Relaxed structures: P4/mbm Ta3B2(100) on P63/mmc LaSeF(10-10)

5 cells of Ta3B2(100) on 3 of LaSeF(10-10), with [01-2] along [1-21-3]; the film is strained by +3.4% and −1.2% in the plane and −0.4% along its normal. The learned potential PET-MAD placed the film on the substrate, for up to three pairs of terminations. DFT then relaxed up to 6 Å on each side of the interface, with the rest of the substrate held and the rest of the film rigid, and the same atoms of each slab alone.

The interface (40 B, 30 F, 30 La, 30 Se and 60 Ta atoms), relaxed in r2SCAN+rVV10:
190
Lattice="4.2054 8.193 0 -8.4107 8.193 0 0 0 44.8" pbc="T T F"
F 0 2.047 6.624
F -4.205 10.24 6.624
F 0 10.24 6.624
La -2.103 2.048 7.835
La -6.308 10.241 7.835
La -2.103 10.241 7.835
Se -4.205 4.127 8.991
Se 0.001 4.127 8.991
Se -4.205 8.161 8.992
Se 0 8.161 8.992
Se -4.205 12.32 8.991
Se -4.205 16.354 8.992
F -2.101 2.046 10.194
La -2.103 6.142 10.185
La 2.102 6.142 10.185
F -6.307 10.239 10.194
F -2.101 10.239 10.194
La -2.103 14.335 10.185
La 0.001 2.049 11.402
F -4.204 6.142 11.427
F 0.001 6.142 11.427
La -4.204 10.242 11.402
La 0.002 10.242 11.402
F -4.204 14.335 11.427
Se -2.106 4.101 12.626
Se 2.099 4.101 12.626
Se -6.312 8.185 12.625
Se -2.106 8.185 12.625
Se 2.099 8.185 12.625
Se -2.106 12.294 12.626
F 0 2.048 13.84
La -4.205 6.145 13.84
La 0 6.145 13.84
F -4.205 10.241 13.84
F 0 10.241 13.84
La -4.205 14.338 13.84
La -2.103 2.048 15.054
F -6.308 6.145 15.054
F -2.103 6.145 15.054
F 2.103 6.145 15.054
La -6.308 10.241 15.054
La -2.103 10.241 15.054
Se 0 0 16.268
Se -4.205 4.096 16.268
Se 0 4.096 16.268
Se -4.205 8.193 16.268
Se 0 8.193 16.268
Se -4.205 12.289 16.268
F -2.103 2.048 17.482
La -6.308 6.145 17.482
La -2.103 6.145 17.482
La 2.103 6.145 17.482
F -6.308 10.241 17.482
F -2.103 10.241 17.482
La 0 2.048 18.696
F -4.205 6.145 18.696
F 0 6.145 18.696
La -4.205 10.241 18.696
La 0 10.241 18.696
F -4.205 14.338 18.696
Se -2.059 4.06 19.916
Se 2.077 4.081 19.861
Se -6.375 8.22 19.938
Se -2.076 8.221 19.895
Se -2.108 12.299 19.889
Se 2.189 8.179 20.003
La -4.251 6.048 21.098
La 0.082 6.198 21.09
F -4.138 10.476 21.125
La -4.221 14.222 21.11
F 0.035 10.233 21.151
F 0.007 2.169 21.405
F -2.01 6.121 22.201
F 2.204 5.713 22.427
La -2.039 10.245 22.409
La -6.201 10.272 22.351
La -2.133 2.142 22.516
F -2.384 14.34 22.463
Se -4.36 8.181 23.051
Se -4.228 4.131 23.509
Se 0.428 8.042 23.481
Se -4.112 11.832 24.097
Se -0.678 4.184 24.439
La -2.162 6.859 24.447
Se 0.43 1.065 24.533
F -2.012 9.382 24.732
F -4.325 14.745 24.71
La 1.899 5.591 24.964
La -6.063 6.081 24.959
F -4.162 7.234 25.745
Ta -0.557 2.373 26.595
Ta -4.189 15.765 26.622
Ta -3.5 12.049 26.711
Ta -1.403 5.269 26.759
Ta -2.351 9.282 26.755
B -1.169 12.865 27.539
B 1.376 3.035 27.641
B 0.568 6.301 27.559
B -6.323 7.861 27.607
B -0.314 9.568 27.663
Ta -3.907 6.704 27.814
Ta 1.869 8.444 27.844
Ta -3.189 3.468 27.854
Ta -4.874 10.085 27.918
Ta -5.696 13.362 27.939
Ta -1.1 7.564 28.706
Ta -2.798 14.118 28.705
Ta -0.239 4.31 28.811
Ta -7.82 9.25 28.785
Ta -1.938 10.905 28.781
B -1.504 2.206 29.114
B -2.346 5.465 29.119
B 3.533 7.159 29.093
B -3.176 8.776 29.093
B -4.018 12.046 29.139
Ta -4.612 4.86 29.807
Ta 1.271 6.53 29.831
Ta -5.441 8.097 29.768
Ta 0.437 9.768 29.838
Ta -6.29 11.415 29.848
B -0.21 2.561 30.524
B -1.053 5.857 30.498
B -1.888 9.116 30.494
B -2.739 12.419 30.505
B -3.563 15.675 30.49
Ta -2.317 3.74 30.93
Ta -3.151 7.013 30.903
Ta 2.742 8.663 30.925
Ta -3.991 10.285 30.935
Ta -4.843 13.579 30.936
Ta 0.625 4.569 31.816
Ta -6.102 6.199 31.798
Ta -0.218 7.842 31.809
Ta -6.935 9.469 31.811
Ta -1.056 11.118 31.811
B -4 5.023 32.231
B 1.888 6.661 32.231
B -4.841 8.3 32.231
B 1.047 9.938 32.231
B -5.682 11.577 32.231
Ta -0.853 2.391 32.896
Ta -1.694 5.668 32.896
Ta -2.535 8.945 32.896
Ta -3.376 12.223 32.896
Ta -4.217 15.5 32.896
B 1.447 3.036 33.541
B 0.606 6.313 33.541
B -6.122 7.952 33.541
B -0.235 9.59 33.541
B -1.076 12.868 33.541
Ta -3.158 3.505 33.985
Ta -3.999 6.782 33.985
Ta 1.889 8.421 33.985
Ta -4.84 10.06 33.985
Ta -5.681 13.337 33.985
Ta -0.252 4.311 34.864
Ta -1.093 7.588 34.864
Ta -7.822 9.226 34.864
Ta -1.934 10.865 34.864
Ta -2.775 14.142 34.864
B -1.497 2.216 35.343
B -2.338 5.493 35.343
B 3.549 7.132 35.343
B -3.179 8.771 35.343
B -4.02 12.048 35.343
Ta -4.645 4.848 35.911
Ta 1.243 6.487 35.911
Ta -5.486 8.125 35.911
Ta 0.402 9.764 35.911
Ta -6.327 11.403 35.911
B -0.179 2.577 36.61
B -1.02 5.854 36.61
B -1.861 9.131 36.61
B -2.702 12.408 36.61
B -3.543 15.686 36.61
Ta -2.298 3.743 37.108
Ta -3.139 7.02 37.108
Ta 2.748 8.659 37.108
Ta -3.98 10.297 37.108
Ta -4.821 13.575 37.108
Ta 0.708 4.6 37.876
Ta -6.021 6.239 37.876
Ta -0.133 7.877 37.876
Ta -6.862 9.516 37.876
Ta -0.974 11.155 37.876
B -4.077 5.011 38.072
B 1.811 6.65 38.072
B -4.918 8.289 38.072
B 0.97 9.927 38.072
B -5.759 11.566 38.072

The strained slab of P4/mbm Ta3B2(100) alone (40 B and 60 Ta atoms), relaxed in r2SCAN+rVV10:
100
Lattice="4.2054 8.193 0 -8.4107 8.193 0 0 0 25.6" pbc="T T F"
Ta -0.62 2.401 7.163
Ta -1.461 5.678 7.163
Ta -2.302 8.955 7.163
Ta -3.143 12.232 7.163
Ta -3.984 15.51 7.163
B 1.463 3.001 7.962
B 0.622 6.278 7.962
B -6.107 7.916 7.962
B -0.219 9.555 7.962
B -1.06 12.832 7.962
Ta -3.095 3.498 8.176
Ta -3.936 6.775 8.176
Ta 1.952 8.414 8.176
Ta -4.777 10.053 8.176
Ta -5.618 13.33 8.176
Ta -0.161 4.303 9.114
Ta -1.002 7.58 9.114
Ta -7.731 9.219 9.114
Ta -1.843 10.858 9.114
Ta -2.684 14.135 9.114
B -1.418 2.208 9.451
B -2.259 5.485 9.451
B 3.628 7.124 9.451
B -3.1 8.763 9.451
B -3.941 12.04 9.451
Ta -4.512 4.857 10.174
Ta 1.375 6.495 10.174
Ta -5.353 8.134 10.174
Ta 0.534 9.772 10.174
Ta -6.194 11.411 10.174
B -0.118 2.561 10.867
B -0.959 5.838 10.867
B -1.8 9.116 10.867
B -2.642 12.393 10.867
B -3.483 15.67 10.867
Ta -2.221 3.736 11.267
Ta -3.062 7.013 11.267
Ta 2.826 8.651 11.267
Ta -3.903 10.29 11.267
Ta -4.744 13.567 11.267
Ta 0.718 4.557 12.16
Ta -6.011 6.195 12.16
Ta -0.123 7.834 12.16
Ta -6.852 9.473 12.16
Ta -0.964 11.111 12.16
B -3.908 5.019 12.582
B 1.98 6.658 12.582
B -4.749 8.296 12.582
B 1.139 9.935 12.582
B -5.59 11.574 12.582
Ta -0.761 2.388 13.247
Ta -1.602 5.665 13.247
Ta -2.443 8.942 13.247
Ta -3.284 12.219 13.247
Ta -4.125 15.496 13.247
B 1.54 3.033 13.892
B 0.698 6.31 13.892
B -6.03 7.949 13.892
B -0.143 9.587 13.892
B -0.984 12.864 13.892
Ta -3.065 3.502 14.336
Ta -3.907 6.779 14.336
Ta 1.981 8.417 14.336
Ta -4.748 10.056 14.336
Ta -5.589 13.333 14.336
Ta -0.16 4.307 15.215
Ta -1.001 7.585 15.215
Ta -7.73 9.223 15.215
Ta -1.842 10.862 15.215
Ta -2.683 14.139 15.215
B -1.405 2.213 15.694
B -2.246 5.49 15.694
B 3.641 7.128 15.694
B -3.087 8.767 15.694
B -3.928 12.044 15.694
Ta -4.553 4.845 16.263
Ta 1.335 6.483 16.263
Ta -5.394 8.122 16.263
Ta 0.494 9.761 16.263
Ta -6.235 11.399 16.263
B -0.087 2.573 16.962
B -0.928 5.851 16.962
B -7.657 7.489 16.962
B -1.769 9.128 16.962
B -2.61 12.405 16.962
Ta -2.206 3.739 17.46
Ta -3.047 7.017 17.46
Ta 2.84 8.655 17.46
Ta -3.888 10.294 17.46
Ta -4.729 13.571 17.46
Ta 0.8 4.597 18.227
Ta -5.929 6.236 18.227
Ta -0.041 7.874 18.227
Ta -6.77 9.513 18.227
Ta -0.882 11.151 18.227
B -3.985 5.008 18.424
B 1.903 6.647 18.424
B -4.826 8.285 18.424
B 1.062 9.924 18.424
B -5.667 11.563 18.424

The interface (40 B, 30 F, 30 La, 30 Se and 60 Ta atoms), relaxed in r2SCAN+rVV10:
190
Lattice="4.2054 8.193 0 -8.4107 8.193 0 0 0 44.8" pbc="T T F"
F 0 2.047 6.505
F -4.205 10.24 6.505
F 0 10.24 6.505
La -2.103 2.048 7.716
La -6.308 10.241 7.716
La -2.103 10.241 7.716
Se -4.205 4.127 8.872
Se 0.001 4.127 8.872
Se -4.205 8.161 8.873
Se 0 8.161 8.873
Se -4.205 12.32 8.872
Se -4.205 16.354 8.873
F -2.101 2.046 10.075
La -2.103 6.142 10.067
La 2.102 6.142 10.067
F -6.307 10.239 10.075
F -2.101 10.239 10.075
La -2.103 14.335 10.067
La 0.001 2.049 11.284
F -4.204 6.142 11.308
F 0.001 6.142 11.308
La -4.204 10.242 11.284
La 0.002 10.242 11.284
F -4.204 14.335 11.308
Se -2.106 4.101 12.507
Se 2.099 4.101 12.507
Se -6.312 8.185 12.506
Se -2.106 8.185 12.506
Se 2.099 8.185 12.506
Se -2.106 12.294 12.507
F 0 2.048 13.721
La -4.205 6.145 13.721
La 0 6.145 13.721
F -4.205 10.241 13.721
F 0 10.241 13.721
La -4.205 14.338 13.721
La -2.103 2.048 14.935
F -6.308 6.145 14.935
F -2.103 6.145 14.935
F 2.103 6.145 14.935
La -6.308 10.241 14.935
La -2.103 10.241 14.935
Se 0 0 16.149
Se -4.205 4.096 16.149
Se 0 4.096 16.149
Se -4.205 8.193 16.149
Se 0 8.193 16.149
Se -4.205 12.289 16.149
F -2.103 2.048 17.363
La -6.308 6.145 17.363
La -2.103 6.145 17.363
La 2.103 6.145 17.363
F -6.308 10.241 17.363
F -2.103 10.241 17.363
La 0 2.048 18.577
F -4.205 6.145 18.577
F 0 6.145 18.577
La -4.205 10.241 18.577
La 0 10.241 18.577
F -4.205 14.338 18.577
Se -6.371 8.251 19.744
Se -2.093 4.109 19.829
Se 2.095 4.085 19.831
Se -2.077 8.184 19.763
Se 2.128 8.197 19.833
Se -2.097 12.256 19.763
La -4.142 6.226 20.946
La -0.046 6.158 20.935
La -4.228 14.357 20.978
F 0.033 9.933 21.067
F -4.199 9.998 21.1
F -0.042 2.299 21.285
F -6.239 6.34 22.038
La -2.047 10.317 22.266
F 1.774 6.11 22.351
La -6.308 10.159 22.37
La 2.035 10.196 22.377
F -1.764 6.449 22.508
Se -4.154 4.166 22.898
Se -4.103 12.252 23.205
Se 4.135 8.101 23.364
Se -4.522 8.495 24.213
Se -0.183 9.245 24.38
La -2.008 14.178 24.392
La 2.515 5.896 24.647
Se 0.706 3.345 24.682
La -2.134 6.864 25.148
F 0.281 6.385 25.171
F -4.078 5.381 25.321
F -3.86 14.091 25.815
Ta -5.622 8.319 27.101
Ta 0.103 9.813 27.057
Ta -6.683 11.47 27.117
Ta -4.798 4.996 27.206
Ta 0.765 6.614 27.228
B 2.662 5.319 27.621
B 1.937 8.582 27.629
B -3.054 3.627 27.664
B -3.831 7.052 27.703
B -4.751 10.353 27.664
Ta -3.167 14.252 27.813
Ta -2.357 10.932 27.943
Ta 0.159 1.085 27.961
Ta -0.756 4.324 27.998
Ta -1.562 7.724 28.093
B -5.168 6.675 28.837
B -6.023 9.922 28.844
B -0.145 11.521 28.843
B 1.478 4.983 28.863
B 0.707 8.295 28.884
Ta -2.137 2.183 29.22
Ta 2.906 7.121 29.192
Ta -4.675 12.092 29.193
Ta -2.966 5.486 29.275
Ta -3.822 8.814 29.27
Ta 0.755 3.023 30.077
Ta -0.096 6.304 30.11
Ta -6.806 7.956 30.05
Ta -0.926 9.598 30.091
Ta -1.766 12.869 30.059
B -0.462 0.931 30.486
B -1.3 4.205 30.506
B -2.155 7.501 30.542
B -2.989 10.802 30.493
B -3.82 14.059 30.466
Ta -3.626 3.562 31.192
Ta 2.262 5.212 31.181
Ta -4.473 6.853 31.201
Ta 1.425 8.476 31.192
Ta -5.311 10.141 31.187
B -0.04 4.558 31.832
B -0.881 7.846 31.845
B -7.608 9.471 31.819
B -1.727 11.132 31.821
B -2.566 14.399 31.808
Ta -1.3 2.467 32.264
Ta -2.141 5.745 32.264
Ta 3.747 7.383 32.264
Ta -2.982 9.022 32.264
Ta -3.823 12.299 32.264
Ta 1.643 3.285 33.162
Ta 0.802 6.562 33.162
Ta -5.927 8.2 33.162
Ta -0.039 9.839 33.162
Ta -0.88 13.116 33.162
B -2.985 3.747 33.591
B -3.826 7.024 33.591
B 2.062 8.663 33.591
B -4.667 10.301 33.591
B -5.508 13.578 33.591
Ta 0.155 1.112 34.23
Ta -0.686 4.389 34.23
Ta -1.527 7.667 34.23
Ta -2.369 10.944 34.23
Ta -3.209 14.221 34.23
B 1.624 5.037 34.913
B -5.105 6.676 34.913
B 0.783 8.314 34.913
B -5.946 9.953 34.913
B -0.058 11.592 34.913
Ta -2.175 2.22 35.351
Ta -3.016 5.497 35.351
Ta 2.871 7.135 35.351
Ta -3.857 8.774 35.351
Ta -4.699 12.051 35.351
Ta 0.78 3.04 36.185
Ta -0.062 6.317 36.185
Ta -6.79 7.956 36.185
Ta -0.903 9.594 36.185
Ta -1.744 12.871 36.185
B -0.552 0.916 36.578
B -1.393 4.193 36.578
B -2.234 7.47 36.578
B -3.075 10.747 36.578
B -3.916 14.025 36.578
Ta -3.644 3.573 37.447
Ta 2.243 5.211 37.447
Ta -4.486 6.85 37.447
Ta 1.402 8.489 37.447
Ta -5.327 10.127 37.447
B -0.117 4.535 37.769
B -0.958 7.813 37.769
B -7.687 9.451 37.769
B -1.799 11.09 37.769
B -2.64 14.367 37.769
Ta -1.139 2.512 38.221
Ta -1.98 5.789 38.221
Ta -2.821 9.066 38.221
Ta -3.662 12.344 38.221
Ta -4.503 15.621 38.221

The strained slab of P4/mbm Ta3B2(100) alone (40 B and 60 Ta atoms), relaxed in r2SCAN+rVV10:
100
Lattice="4.2054 8.193 0 -8.4107 8.193 0 0 0 25.6" pbc="T T F"
Ta -4.972 4.984 7.286
Ta 0.916 6.623 7.286
Ta -5.813 8.262 7.286
Ta 0.075 9.9 7.286
Ta -6.654 11.539 7.286
B -3.129 3.725 7.739
B -3.97 7.002 7.739
B 1.917 8.641 7.738
B -4.811 10.28 7.738
B -5.652 13.557 7.739
Ta 0.094 1.127 8.055
Ta -0.748 4.405 8.055
Ta -1.589 7.682 8.055
Ta -2.43 10.959 8.055
Ta -3.271 14.236 8.055
B 1.5 5.02 8.944
B -5.229 6.659 8.944
B 0.659 8.297 8.944
B -6.07 9.936 8.944
B -0.182 11.574 8.944
Ta -2.154 2.248 9.318
Ta -2.995 5.525 9.318
Ta 2.893 7.164 9.318
Ta -3.836 8.802 9.318
Ta -4.677 12.08 9.318
Ta 0.738 3.057 10.164
Ta -0.103 6.334 10.164
Ta -6.831 7.973 10.164
Ta -0.944 9.612 10.164
Ta -1.785 12.889 10.164
B -0.479 0.968 10.583
B -1.319 4.245 10.583
B -2.161 7.523 10.583
B -3.002 10.8 10.583
B -3.843 14.077 10.583
Ta -3.644 3.595 11.275
Ta 2.243 5.234 11.275
Ta -4.486 6.872 11.275
Ta 1.402 8.511 11.275
Ta -5.327 10.15 11.275
B -0.058 4.589 11.914
B -0.899 7.866 11.914
B -7.628 9.505 11.914
B -1.74 11.144 11.914
B -2.581 14.421 11.914
Ta -1.319 2.49 12.352
Ta -2.16 5.768 12.352
Ta 3.727 7.406 12.352
Ta -3.001 9.045 12.352
Ta -3.842 12.322 12.352
Ta 1.624 3.308 13.25
Ta 0.783 6.585 13.25
Ta -5.946 8.224 13.25
Ta -0.059 9.862 13.25
Ta -0.9 13.139 13.25
B -3.004 3.77 13.679
B -3.845 7.047 13.679
B 2.043 8.686 13.679
B -4.686 10.324 13.679
B -5.527 13.601 13.679
Ta 0.136 1.135 14.318
Ta -0.706 4.412 14.318
Ta -1.547 7.69 14.318
Ta -2.388 10.967 14.318
Ta -3.229 14.244 14.318
B 1.605 5.06 15.001
B -5.124 6.699 15.001
B 0.764 8.338 15.001
B -5.965 9.976 15.001
B -0.077 11.615 15.001
Ta -2.195 2.243 15.439
Ta -3.036 5.52 15.439
Ta 2.852 7.159 15.439
Ta -3.877 8.797 15.439
Ta -4.718 12.074 15.439
Ta 0.76 3.063 16.273
Ta -0.081 6.34 16.273
Ta -6.809 7.979 16.273
Ta -0.922 9.617 16.273
Ta -1.763 12.894 16.273
B -0.572 0.939 16.666
B -1.413 4.216 16.666
B -2.254 7.493 16.666
B -3.095 10.771 16.666
B -3.936 14.048 16.666
Ta -3.664 3.596 17.535
Ta 2.224 5.235 17.535
Ta -4.505 6.873 17.535
Ta 1.383 8.512 17.535
Ta -5.346 10.15 17.535
B -0.136 4.559 17.857
B -0.977 7.836 17.857
B -7.706 9.474 17.857
B -1.818 11.113 17.857
B -2.66 14.39 17.857
Ta -1.158 2.535 18.309
Ta -1.999 5.812 18.309
Ta -2.84 9.089 18.309
Ta -3.682 12.367 18.309
Ta -4.522 15.644 18.309

The interface (40 B, 30 F, 30 La, 30 Se and 60 Ta atoms), relaxed in r2SCAN+rVV10:
190
Lattice="4.2054 8.193 0 -8.4107 8.193 0 0 0 44.8" pbc="T T F"
F 0 2.047 6.503
F -4.205 10.24 6.503
F 0 10.24 6.503
La -2.103 2.048 7.714
La -6.308 10.241 7.714
La -2.103 10.241 7.714
Se -4.205 4.127 8.87
Se 0.001 4.127 8.87
Se -4.205 8.161 8.871
Se 0 8.161 8.871
Se -4.205 12.32 8.87
Se -4.205 16.354 8.871
F -2.101 2.046 10.073
La -2.103 6.142 10.065
La 2.102 6.142 10.065
F -6.307 10.239 10.073
F -2.101 10.239 10.073
La -2.103 14.335 10.065
La 0.001 2.049 11.282
F -4.204 6.142 11.306
F 0.001 6.142 11.306
La -4.204 10.242 11.282
La 0.002 10.242 11.282
F -4.204 14.335 11.306
Se -2.106 4.101 12.505
Se 2.099 4.101 12.505
Se -6.312 8.185 12.504
Se -2.106 8.185 12.504
Se 2.099 8.185 12.504
Se -2.106 12.294 12.505
F 0 2.048 13.719
La -4.205 6.145 13.719
La 0 6.145 13.719
F -4.205 10.241 13.719
F 0 10.241 13.719
La -4.205 14.338 13.719
La -2.103 2.048 14.933
F -6.308 6.145 14.933
F -2.103 6.145 14.933
F 2.103 6.145 14.933
La -6.308 10.241 14.933
La -2.103 10.241 14.933
Se 0 0 16.147
Se -4.205 4.096 16.147
Se 0 4.096 16.147
Se -4.205 8.193 16.147
Se 0 8.193 16.147
Se -4.205 12.289 16.147
F -2.103 2.048 17.361
La -6.308 6.145 17.361
La -2.103 6.145 17.361
La 2.103 6.145 17.361
F -6.308 10.241 17.361
F -2.103 10.241 17.361
La 0 2.048 18.575
F -4.205 6.145 18.575
F 0 6.145 18.575
La -4.205 10.241 18.575
La 0 10.241 18.575
F -4.205 14.338 18.575
Se -2.078 4.061 19.765
Se -6.338 8.231 19.832
Se -2.111 8.209 19.786
Se 2.146 8.203 19.839
Se -6.32 12.256 19.777
Se -2.102 12.275 19.781
La 0.02 6.229 20.912
La -4.192 6.114 20.982
F 0.02 10.237 21.01
F -4.218 10.29 21.046
La -4.216 14.27 21.053
F 0.006 2.192 21.228
F -1.984 5.948 22.116
F 1.968 5.869 22.196
F -6.282 6.165 22.171
La -2.087 10.284 22.244
La -6.275 10.228 22.322
La 2.073 10.174 22.355
Se -4.184 4.091 23.381
Se 4.105 8.077 23.443
Se -4.088 8.193 23.369
Se -0.055 8.165 23.377
Se -4.135 12.292 23.57
Se -0.006 3.585 24.394
La -2.122 5.984 24.451
La 2.027 6.082 24.604
La -6.199 6.402 24.555
F 0.053 6.469 26.003
F -6.645 8.271 25.986
F -1.582 12.858 26.03
B -3.673 7.207 26.923
B 2.255 8.937 26.935
B -2.776 4.016 26.968
B -4.501 10.536 26.98
B -5.343 13.818 27.001
Ta -0.829 2.844 27.057
Ta -3.408 12.561 27.147
Ta -2.574 9.299 27.227
Ta -4.209 15.887 27.165
Ta -1.695 6.057 27.342
Ta -4.623 5.214 27.922
Ta -5.483 8.511 27.899
Ta 1.247 6.874 27.963
Ta 0.473 10.17 27.969
Ta -6.278 11.799 27.966
B -7.564 9.738 28.446
B -2.512 14.6 28.446
B 0.036 4.74 28.483
B -0.82 8.093 28.485
B -1.659 11.285 28.472
Ta 2.802 9.065 29.134
Ta -2.248 4.128 29.172
Ta -3.111 7.437 29.16
Ta -3.932 10.694 29.165
Ta -4.773 13.983 29.163
B 1.336 5.138 29.725
B -5.395 6.773 29.697
B 0.495 8.429 29.727
B -6.239 10.055 29.706
B -0.349 11.684 29.72
Ta 0.101 3.037 30.199
Ta -0.75 6.319 30.224
Ta -7.48 7.962 30.183
Ta -1.586 9.605 30.22
Ta -2.428 12.876 30.187
Ta -3.744 5.492 31.082
Ta 2.149 7.132 31.083
Ta -4.585 8.769 31.088
Ta 1.317 10.405 31.09
Ta -5.415 12.046 31.092
B -0.77 1.039 31.522
B -1.61 4.322 31.537
B -2.454 7.598 31.536
B -3.294 10.876 31.534
B -4.128 14.155 31.531
Ta 0.696 4.965 32.187
Ta -6.032 6.603 32.187
Ta -0.145 8.242 32.187
Ta -6.873 9.88 32.187
Ta -0.986 11.519 32.187
B -2.886 3.976 32.851
B -3.727 7.253 32.851
B 2.161 8.892 32.851
B -4.568 10.53 32.851
B -5.409 13.808 32.851
Ta -0.784 2.796 33.263
Ta -1.625 6.074 33.263
Ta -2.466 9.351 33.263
Ta -3.308 12.628 33.263
Ta -4.149 15.905 33.263
Ta -4.571 5.255 34.166
Ta 1.317 6.894 34.166
Ta -5.412 8.532 34.166
Ta 0.476 10.171 34.166
Ta -6.253 11.809 34.166
B 0.062 4.796 34.571
B -0.779 8.073 34.571
B -7.507 9.712 34.571
B -1.62 11.35 34.571
B -2.461 14.627 34.571
Ta -2.262 4.141 35.251
Ta -3.103 7.418 35.251
Ta 2.785 9.057 35.251
Ta -3.944 10.696 35.251
Ta -4.785 13.973 35.251
B 1.36 5.147 35.96
B -5.369 6.786 35.96
B 0.519 8.425 35.96
B -6.21 10.063 35.96
B -0.322 11.702 35.96
Ta 0.109 3.05 36.326
Ta -0.732 6.328 36.326
Ta -7.461 7.966 36.326
Ta -1.573 9.605 36.326
Ta -2.414 12.882 36.326
Ta -3.693 5.503 37.214
Ta 2.195 7.142 37.214
Ta -4.534 8.781 37.214
Ta 1.354 10.419 37.214
Ta -5.375 12.058 37.214
B -0.679 1.079 37.44
B -1.52 4.356 37.44
B -2.361 7.634 37.44
B -3.202 10.911 37.44
B -4.043 14.188 37.44
Ta 0.574 4.945 38.255
Ta -6.155 6.584 38.255
Ta -0.267 8.222 38.255
Ta -6.996 9.861 38.255
Ta -1.109 11.499 38.255

The strained slab of P4/mbm Ta3B2(100) alone (40 B and 60 Ta atoms), relaxed in r2SCAN+rVV10:
100
Lattice="4.2054 8.193 0 -8.4107 8.193 0 0 0 25.6" pbc="T T F"
B -2.814 3.998 7.142
B -3.655 7.275 7.142
B 2.232 8.914 7.142
B -4.496 10.553 7.142
B -5.337 13.83 7.142
Ta -0.879 2.764 7.38
Ta -1.72 6.041 7.38
Ta -2.561 9.319 7.38
Ta -3.402 12.596 7.38
Ta -4.243 15.873 7.38
Ta -4.585 5.258 8.132
Ta 1.302 6.896 8.132
Ta -5.427 8.535 8.132
Ta 0.461 10.174 8.132
Ta -6.268 11.812 8.132
B 0.026 4.787 8.612
B -0.815 8.065 8.612
B -7.543 9.703 8.612
B -1.656 11.342 8.612
B -2.497 14.619 8.612
Ta -2.236 4.156 9.33
Ta -3.077 7.433 9.33
Ta 2.811 9.072 9.33
Ta -3.918 10.71 9.33
Ta -4.759 13.988 9.33
B 1.339 5.15 9.881
B -5.39 6.788 9.881
B 0.498 8.427 9.881
B -6.231 10.066 9.881
B -0.343 11.704 9.881
Ta 0.111 3.057 10.376
Ta -0.731 6.334 10.376
Ta -7.459 7.973 10.376
Ta -1.572 9.612 10.376
Ta -2.413 12.889 10.376
Ta -3.728 5.502 11.26
Ta 2.16 7.141 11.26
Ta -4.569 8.779 11.26
Ta 1.319 10.418 11.26
Ta -5.41 12.056 11.26
B -0.755 1.056 11.7
B -1.596 4.333 11.7
B -2.437 7.61 11.7
B -3.278 10.887 11.7
B -4.119 14.165 11.7
Ta 0.71 4.976 12.356
Ta -6.019 6.615 12.356
Ta -0.131 8.254 12.356
Ta -6.86 9.892 12.356
Ta -0.972 11.531 12.356
B -2.872 3.988 13.02
B -3.713 7.265 13.02
B 2.174 8.904 13.02
B -4.554 10.542 13.02
B -5.395 13.819 13.02
Ta -0.771 2.808 13.431
Ta -1.612 6.086 13.431
Ta -2.453 9.363 13.431
Ta -3.294 12.64 13.431
Ta -4.135 15.917 13.431
Ta -4.557 5.267 14.335
Ta 1.33 6.906 14.335
Ta -5.398 8.544 14.335
Ta 0.489 10.183 14.335
Ta -6.239 11.821 14.335
B 0.076 4.808 14.739
B -0.765 8.085 14.739
B -7.494 9.724 14.739
B -1.606 11.362 14.739
B -2.447 14.639 14.739
Ta -2.249 4.153 15.42
Ta -3.09 7.43 15.42
Ta 2.798 9.069 15.42
Ta -3.931 10.708 15.42
Ta -4.772 13.985 15.42
B 1.373 5.159 16.129
B -5.355 6.798 16.129
B 0.532 8.437 16.129
B -6.196 10.075 16.129
B -0.309 11.714 16.129
Ta 0.122 3.062 16.494
Ta -0.719 6.34 16.494
Ta -7.447 7.978 16.494
Ta -1.56 9.617 16.494
Ta -2.401 12.894 16.494
Ta -3.679 5.515 17.382
Ta 2.208 7.154 17.382
Ta -4.52 8.793 17.382
Ta 1.367 10.431 17.382
Ta -5.361 12.07 17.382
B -0.665 1.091 17.609
B -1.506 4.368 17.609
B -2.347 7.646 17.609
B -3.188 10.923 17.609
B -4.03 14.2 17.609
Ta 0.587 4.957 18.424
Ta -6.142 6.596 18.424
Ta -0.254 8.234 18.424
Ta -6.983 9.873 18.424
Ta -1.095 11.511 18.424
